Relaxed surfaces of YO (P-3m1)

Miller indices refer to the conventional cell with roughly a = 3.8 Å, c = 6.0 Å. A slab's termination, or an adsorbate's site, needn't be the most stable one. Unless it was free, the lattice is the bulk crystal's, which may come from another functional.

A (0001) slab (6 O and 6 Y atoms), relaxed in r2SCAN:
12
Lattice="3.7285 0 0 -1.8643 3.229 0 0 0 30.7658" pbc="T T F"
Y 0 2.153 7.692
O 1.864 1.076 8.197
O 0 2.153 9.976
Y 1.864 1.076 10.55
Y 0 2.153 13.93
O 1.864 1.076 14.498
O 0 2.153 16.268
Y 1.864 1.076 16.835
Y 0 2.153 20.216
O 1.864 1.076 20.79
O 0 2.153 22.569
Y 1.864 1.076 23.073

A (01-13) slab (14 O and 14 Y atoms), relaxed in r2SCAN:
28
Lattice="3.7285 0 0 -1.8643 11.5444 0 0 0 27.9071" pbc="T T F"
O 1.864 2.863 7.838
Y 0 3.945 7.887
O 0 5.611 9.317
Y 1.864 6.945 9.535
Y 1.864 1.701 9.732
O 0 2.873 9.87
O 1.864 8.506 11.066
Y 0 9.742 11.23
Y 0 4.494 11.388
O 1.864 5.743 11.44
O 0 11.222 12.919
Y 0 0.876 13.06
Y 1.864 7.264 13.075
O 0 8.466 13.172
O 0 2.372 14.736
Y 1.864 3.574 14.832
Y 0 9.963 14.847
O 1.864 11.16 14.988
O 1.864 5.095 16.467
Y 0 6.344 16.519
Y 0 1.096 16.678
O 1.864 2.332 16.841
O 0 7.965 18.037
Y 1.864 9.137 18.176
Y 1.864 3.893 18.372
O 0 5.227 18.59
Y 0 6.893 20.02
O 1.864 7.975 20.069

A (01-12) slab (14 O and 14 Y atoms), relaxed in r2SCAN:
28
Lattice="3.7285 0 0 0 9.0078 0 0 0 30.8238" pbc="T T F"
O 1.864 3.431 7.795
Y 0 4.493 8.056
Y 1.864 1.889 9.403
O 0 3.019 9.769
O 0 5.842 9.811
Y 1.864 7.068 10.218
Y 0 4.271 11.598
O 1.864 5.453 11.886
O 1.864 8.181 12.15
Y 0 0.348 12.496
Y 1.864 6.578 13.822
O 0 7.739 14.177
O 0 1.511 14.402
Y 1.864 2.677 14.743
Y 0 8.898 16.08
O 1.864 1.056 16.422
O 1.864 3.836 16.647
Y 0 4.997 17.002
Y 1.864 2.219 18.328
O 0 3.394 18.674
O 0 6.122 18.938
Y 1.864 7.304 19.225
Y 0 4.507 20.605
O 1.864 5.733 21.013
O 1.864 8.556 21.054
Y 0 0.678 21.421
Y 1.864 7.082 22.767
O 0 8.144 23.029
